Relaxed surfaces of YNiO3 (Pnma)

Miller indices refer to the conventional cell with roughly a = 5.5 Å, b = 7.4 Å, c = 5.2 Å. A slab's termination, or an adsorbate's site, needn't be the most stable one. Unless it was free, the lattice is the bulk crystal's, which may come from another functional.

A (301) slab (24 Ni, 72 O and 24 Y atoms, net moment 24 μB), relaxed in r2SCAN with the first 47 atoms held:
120
Lattice="7.3918 0 0 0 16.4517 0 0 0 25.998" pbc="T T F"
O 0.365 0.009 11.123
O 3.331 0.009 11.123
Y 1.848 11.956 11.102
Y 1.848 3.913 11.167
O 1.848 14.191 11.312
O 4.061 2.637 11.443
O 7.027 2.637 11.443
O 5.544 5.865 11.594
Ni 0 6.391 11.622
Ni 3.696 6.391 11.622
O 1.848 6.918 11.649
Ni 0 14.617 11.622
Ni 3.696 14.617 11.622
O 0.365 10.145 11.8
O 3.331 10.145 11.8
O 5.544 15.044 11.932
Y 5.544 0.826 12.141
Y 5.544 8.869 12.077
O 4.061 12.774 12.12
O 7.027 12.774 12.12
Y 1.848 0.377 12.828
O 0.365 4.881 12.85
O 3.331 4.881 12.85
Y 1.848 8.786 12.893
O 1.848 2.611 13.038
O 4.061 7.51 13.17
O 7.027 7.51 13.17
Ni 0 3.038 13.348
Ni 3.696 3.038 13.348
O 5.544 10.737 13.32
Ni 0 11.264 13.348
Ni 3.696 11.264 13.348
O 1.848 11.79 13.376
O 0.365 15.018 13.526
O 3.331 15.018 13.526
O 5.544 3.464 13.658
O 4.061 1.194 13.846
O 7.027 1.194 13.846
Y 5.544 13.742 13.803
Y 5.544 5.699 13.868
Y 1.848 5.249 14.555
O 0.365 9.753 14.576
O 3.331 9.753 14.576
Y 1.848 13.658 14.619
O 1.848 7.484 14.764
O 4.061 12.382 14.896
O 7.027 12.382 14.896
O 1.848 4.455 7.769
Y 1.848 2.234 7.862
O 0.144 6.691 7.858
O 3.552 6.691 7.858
O 5.544 13.292 7.957
O 1.848 13.651 8.07
Ni 0.07 4.879 8.254
Ni 3.626 4.879 8.254
Ni 0.077 13.089 8.3
Ni 3.619 13.089 8.3
O 0.304 0.38 8.357
O 3.392 0.38 8.357
O 5.544 5.137 8.456
O 3.882 3.027 8.621
O 7.206 3.027 8.621
Y 5.544 7.246 8.727
Y 5.544 15.662 8.696
Y 1.848 7.094 9.266
Y 1.848 15.501 9.412
O 1.848 9.319 9.49
O 0.223 11.625 9.52
O 3.472 11.625 9.52
O 4.042 14.313 9.755
O 7.046 14.313 9.755
O 5.544 1.034 9.897
Ni 0.002 1.506 9.903
Ni 3.694 1.506 9.903
Ni 0.058 9.785 9.911
Ni 3.638 9.785 9.911
O 1.848 1.985 9.996
O 0.355 5.244 10.141
O 3.341 5.244 10.141
O 5.544 10.127 10.057
Y 5.544 3.904 10.281
Y 5.544 12.393 10.338
O 4.063 7.961 10.367
O 7.025 7.961 10.367
O 5.544 15.663 14.966
O 1.848 0.165 15.056
Ni 0.005 7.957 15.073
Ni 3.691 7.957 15.073
Ni 3.708 16.148 15.058
Ni 7.379 16.148 15.058
O 0.342 3.403 15.366
O 3.354 3.403 15.366
O 5.544 8.365 15.448
O 4.037 6.11 15.499
O 7.05 6.11 15.499
Y 5.544 2.212 15.567
Y 5.544 10.632 15.779
Y 1.848 1.927 16.197
O 0.212 14.683 16.326
O 3.484 14.683 16.326
Y 1.848 10.205 16.399
O 1.848 12.48 16.487
O 4.008 0.83 16.595
O 7.08 0.83 16.595
Ni 3.736 12.821 16.73
Ni 7.351 12.821 16.73
O 5.544 4.096 16.831
Ni 3.76 4.66 16.813
Ni 7.328 4.66 16.813
O 1.848 4.894 16.838
O 0.362 8.363 16.891
O 3.334 8.363 16.891
Y 5.544 15.445 17.106
Y 5.544 6.944 17.241
O 3.853 11.08 17.193
O 7.235 11.08 17.193
O 5.544 13.253 17.182
Y 1.848 6.856 17.734
O 3.856 5.888 18.206
O 7.232 5.888 18.206
